Relaxed surfaces of Mg4Ag3Tl (P4/mmm)

Miller indices refer to the conventional cell with roughly a = 3.4 Å, c = 13.4 Å. A slab's termination, or an adsorbate's site, needn't be the most stable one. Unless it was free, the lattice is the bulk crystal's, which may come from another functional.

A (001) slab (3 Ag, 4 Mg and 1 Tl atoms), relaxed in r2SCAN with the first 4 atoms held:
8
Lattice="3.3368 0 0 0 3.3368 0 0 0 26.2702" pbc="T T F"
Mg 0 0 6.016
Ag 1.668 1.668 7.523
Mg 0 0 9.197
Ag 1.668 1.668 10.821
Mg 0 0 12.446
Ag 1.668 1.668 14.089
Mg 0 0 15.695
Tl 1.668 1.668 17.982

A (001) slab with H added as an adsorbate (12 Ag, 1 H, 16 Mg and 4 Tl atoms), relaxed in r2SCAN with the first 16 atoms held:
33
Lattice="6.6736 0 0 0 6.6736 0 0 0 26.2702" pbc="T T F"
Tl 1.668 1.668 5.819
Tl 5.005 1.668 5.819
Tl 1.668 5.005 5.819
Tl 5.005 5.005 5.819
Mg 0 0 8.102
Mg 3.337 0 8.102
Mg 0 3.337 8.102
Mg 3.337 3.337 8.102
Ag 1.668 1.668 9.72
Ag 5.005 1.668 9.72
Ag 1.668 5.005 9.72
Ag 5.005 5.005 9.72
Mg 0 0 11.328
Mg 3.337 0 11.328
Mg 0 3.337 11.328
Mg 3.337 3.337 11.328
Ag 5.005 1.623 12.94
Ag 5.005 5.05 12.94
Ag 1.668 1.692 12.981
Ag 1.668 4.982 12.981
Mg 0.003 0 14.602
Mg 3.334 0 14.602
Mg 3.436 3.337 14.552
Mg 6.575 3.337 14.552
Ag 1.668 1.752 16.094
Ag 1.668 4.922 16.094
Ag 5.005 1.519 16.373
Ag 5.005 5.154 16.373
Mg 3.37 3.337 17.648
Mg 6.64 3.337 17.648
Mg 0.19 0 17.856
Mg 3.147 0 17.856
H 1.668 0 19.065

A (001) slab with H added as an adsorbate (12 Ag, 1 H, 16 Mg and 4 Tl atoms), relaxed in r2SCAN with the first 16 atoms held:
33
Lattice="6.6736 0 0 0 6.6736 0 0 0 26.2702" pbc="T T F"
Tl 1.668 1.668 5.819
Tl 5.005 1.668 5.819
Tl 1.668 5.005 5.819
Tl 5.005 5.005 5.819
Mg 0 0 8.102
Mg 3.337 0 8.102
Mg 0 3.337 8.102
Mg 3.337 3.337 8.102
Ag 1.668 1.668 9.72
Ag 5.005 1.668 9.72
Ag 1.668 5.005 9.72
Ag 5.005 5.005 9.72
Mg 0 0 11.328
Mg 3.337 0 11.328
Mg 0 3.337 11.328
Mg 3.337 3.337 11.328
Ag 1.687 1.687 12.939
Ag 5.047 5.047 12.933
Ag 4.985 1.636 12.978
Ag 1.636 4.985 12.978
Mg 3.414 3.414 14.538
Mg 0.021 0.021 14.606
Mg 6.612 3.334 14.575
Mg 3.334 6.612 14.575
Ag 1.774 1.774 15.982
Ag 4.937 1.603 16.282
Ag 1.603 4.937 16.282
Ag 5.089 5.089 16.322
Mg 3.418 3.418 17.693
Mg 0.042 0.042 17.812
Mg 3.168 0.05 17.761
Mg 0.05 3.168 17.761
H 1.214 1.214 18.755
